Relaxed structures: ZnBi2F12

One point defect at a time was put into a sheet of ZnBi2F12: F vacancy (site 1 of 6); F vacancy (site 3 of 6); Bi vacancy. The perfect cell has 30 atoms. Its lattice was held, and the atoms relaxed.

A sheet of ZnBi2F12, relaxed in PBEsol:
30
Lattice="-7.7674 4.9359 0 -2.6508 -4.9211 0 0 0 20.7406" pbc="T T F"
F -3.576 -2.427 6.558
F -6.134 2.501 6.558
F -7.021 -0.194 7.167
F -1.812 -0.202 7.167
F -8.713 2.012 7.826
F -3.503 2.005 7.826
Bi -2.537 -1.783 8.1
Bi -5.095 3.146 8.1
F -4.195 -0.736 8.781
F -6.754 4.192 8.781
F -3.263 -3.301 9.321
F -5.822 1.628 9.321
F -6.854 -1.032 9.835
F -1.645 -1.039 9.835
Zn -5.209 0.007 10.37
Zn 0 0 10.37
F -3.564 1.046 10.906
F -8.773 1.054 10.906
F -4.596 -1.613 11.419
F -7.155 3.316 11.419
F -3.665 -4.177 11.96
F -6.223 0.751 11.96
Bi -5.323 -3.131 12.641
Bi -7.881 1.798 12.641
F -6.915 -1.99 12.915
F -1.706 -1.998 12.915
F -8.606 0.216 13.573
F -3.397 0.209 13.573
F -4.284 -2.487 14.183
F -6.843 2.442 14.183

A neutral F vacancy (site 1 of 6) in a sheet of ZnBi2F12, 30-atom cell, spin-polarized, relaxed in PBEsol:
29
Lattice="-7.7674 4.9359 0 -2.6508 -4.9211 0 0 0 20.7406" pbc="T T F"
F -3.674 -1.079 6.176
F -1.071 0.292 6.52
F -6.311 2.247 6.569
F -6.852 -0.541 7.077
Bi -2.512 -0.457 7.65
F -3.457 1.436 7.689
F -1.676 -2.204 8.102
Bi -5.166 2.916 8.084
F -6.762 4.112 8.858
F -4.004 -0.926 9.02
F -1.468 0.306 9.335
F -5.796 1.312 9.396
F -6.734 -1.329 9.854
Zn -7.706 4.762 10.448
Zn -5.249 -0.227 10.485
F -8.844 1.015 10.897
F -3.646 0.844 11.124
F -7.2 3.127 11.431
F -4.605 -1.821 11.566
F -1.013 0.544 11.989
F -6.33 0.543 12.057
Bi -7.951 1.639 12.697
Bi -2.65 1.576 12.796
F -1.745 -2.105 12.927
F -6.864 -2.191 13.175
F -8.77 0.054 13.548
F -3.331 -0.008 13.76
F -4.172 -2.751 14.296
F -6.939 2.271 14.262

A neutral F vacancy (site 3 of 6) in a sheet of ZnBi2F12, 30-atom cell, spin-polarized, relaxed in PBEsol:
29
Lattice="-7.7674 4.9359 0 -2.6508 -4.9211 0 0 0 20.7406" pbc="T T F"
F -3.643 -1.103 6.146
F -5.978 2.493 6.481
F -3.462 -4.025 6.556
F -7.044 0.069 7.148
F -5.665 -2.558 7.69
Bi -3.56 -2.381 7.652
F -1.627 -2.204 8.077
Bi -7.715 -1.595 8.073
F -9.448 -0.598 8.861
F -3.929 -0.814 8.966
F -5.477 1.593 9.31
F -3.655 -3.624 9.364
F -6.68 -0.908 9.873
Zn -5.076 0.047 10.441
Zn -10.175 0.24 10.457
F -8.606 1.339 10.889
F -3.415 1.035 11.046
F -7.035 3.496 11.438
F -4.473 -1.564 11.534
F -3.51 -4.138 12.018
F -6.085 0.915 12.022
Bi -7.721 1.972 12.69
Bi -5.176 -3.092 12.751
F -1.572 -1.855 12.951
F -6.761 -1.944 13.053
F -8.487 0.357 13.532
F -3.228 0.261 13.724
F -4.087 -2.465 14.268
F -6.73 2.619 14.262

A neutral Bi vacancy in a sheet of ZnBi2F12, 30-atom cell, spin-polarized, relaxed in PBEsol:
29
Lattice="-7.7674 4.9359 0 -2.6508 -4.9211 0 0 0 20.7406" pbc="T T F"
F -6.228 2.557 6.517
F -2.569 -2.288 6.618
F -9.157 1.897 6.596
F -7.185 -0.046 7.065
F -3.47 2.182 7.48
Bi -5.084 3.212 7.982
F -3.996 -0.573 8.818
F -6.701 4.198 8.793
F -2.46 0.152 8.932
F -3.68 -3.89 9.046
F -5.691 1.664 9.221
F -6.709 -1.023 9.663
F -1.55 -1.327 9.989
Zn -5.128 0.033 10.337
Zn -7.81 4.823 10.387
F -8.882 1.046 10.853
F -3.653 1.18 11.073
F -7.12 3.228 11.42
F -4.586 -1.57 11.459
F -3.669 -4.132 11.943
F -6.319 0.656 11.852
Bi -7.93 1.714 12.602
Bi -5.257 -3.065 12.741
F -1.67 -1.985 12.915
F -6.809 -1.911 13.155
F -8.735 0.144 13.487
F -3.283 0.26 13.684
F -4.122 -2.454 14.228
F -6.842 2.25 14.151
